Relaxed point defects in VPd2 (Immm)

Each is one defect in a periodic cell, named by the atoms that it adds and removes. Nearby atoms may have rearranged, and its site needn't be the most stable one. Unless it was free, the lattice is the bulk crystal's, which may come from another functional.

One V vacancy (Pd32V15, net moment 1.9 μB), relaxed in r2SCAN:
47
Lattice="5.4734 7.5942 0 5.5133 -7.6247 0 -2.7367 -3.7971 -8.2826" pbc="T T T"
Pd 4.138 -9.53 -6.936
Pd 1.382 -5.695 -6.931
Pd 4.14 -5.7 -6.929
Pd 1.374 -1.925 -6.929
Pd 4.131 -1.93 -6.931
Pd 6.882 -1.928 -6.937
Pd 1.376 1.905 -6.936
Pd 4.105 1.898 -6.937
Pd 2.767 -7.608 -5.501
Pd -0.008 -3.806 -5.488
Pd 2.757 -3.812 -5.484
Pd 5.521 -3.818 -5.488
Pd 0 0 -5.509
Pd 2.747 -0.016 -5.501
Pd 5.493 -0.015 -5.503
Pd 2.737 3.797 -5.476
V 1.388 -5.711 -4.141
V 4.134 -5.708 -4.135
V -1.368 -1.899 -4.141
V 1.38 -1.917 -4.135
V 4.125 -1.914 -4.141
V 6.87 -1.911 -4.147
V 1.368 1.899 -4.141
V 4.116 1.88 -4.147
Pd 2.757 -3.812 -2.779
Pd 5.503 -3.811 -2.781
Pd 0 0 -2.806
Pd 2.729 -0.009 -2.794
Pd 5.493 -0.015 -2.798
Pd 8.258 -0.021 -2.794
Pd 2.737 3.797 -2.774
Pd 5.483 3.781 -2.781
Pd 4.119 -1.898 -1.352
Pd 6.876 -1.903 -1.353
Pd 4.11 1.873 -1.353
Pd 6.868 1.867 -1.352
Pd 4.145 -5.725 -1.346
Pd 6.874 -5.732 -1.347
Pd 1.368 -1.899 -1.346
Pd 4.112 5.702 -1.347
V 2.757 -3.812 0
V 5.507 -3.8 0
V 2.661 -0.006 0
V 5.493 -0.015 0
V 8.326 -0.025 0
V 2.737 3.797 0
V 5.48 3.77 0

One Pd vacancy (Pd31V16, net moment 0.3 μB), relaxed in r2SCAN:
47
Lattice="5.4734 7.5942 0 5.5133 -7.6247 0 -2.7367 -3.7971 -8.2826" pbc="T T T"
V 2.76 -7.62 -8.257
V 2.753 -0.004 -8.257
V 0 0 -8.248
V 5.493 -0.015 -8.249
Pd 1.38 -5.696 -6.921
Pd 4.14 -5.705 -6.924
Pd 6.911 -5.657 -6.892
Pd -1.398 -1.968 -6.892
Pd 6.897 -1.989 -6.891
Pd 1.373 -1.92 -6.924
Pd 4.133 -1.928 -6.921
Pd 4.089 1.958 -6.891
Pd 2.766 -7.622 -5.507
Pd -0.013 -3.804 -5.473
Pd 2.757 -3.812 -5.481
Pd 5.526 -3.821 -5.473
Pd 0 0 -5.508
Pd 2.747 -0.003 -5.507
Pd 5.493 -0.015 -5.507
V 6.876 -5.719 -4.167
V -1.362 -1.906 -4.167
V 6.854 -1.927 -4.16
V 4.133 1.897 -4.16
V 1.396 -5.713 -4.135
V 4.128 -5.721 -4.137
V 1.385 -1.903 -4.137
V 4.117 -1.911 -4.135
Pd 2.737 3.797 -2.936
Pd 2.757 -3.812 -2.78
Pd 5.512 -3.822 -2.793
Pd 0 0 -2.784
Pd 2.747 0.002 -2.789
Pd 5.493 -0.015 -2.794
Pd 8.239 -0.033 -2.789
Pd 5.475 3.792 -2.793
Pd 6.878 -1.944 -1.355
Pd 4.108 1.914 -1.355
Pd 4.134 -5.711 -1.336
Pd 6.891 -5.697 -1.345
Pd 1.379 -1.914 -1.336
Pd 4.127 -1.918 -1.346
Pd 6.86 1.888 -1.346
Pd 4.096 5.667 -1.345
V 0 0 -0.039
V 2.748 -0.003 -0.004
V 5.493 -0.015 -0.009
V 8.239 -0.028 -0.004
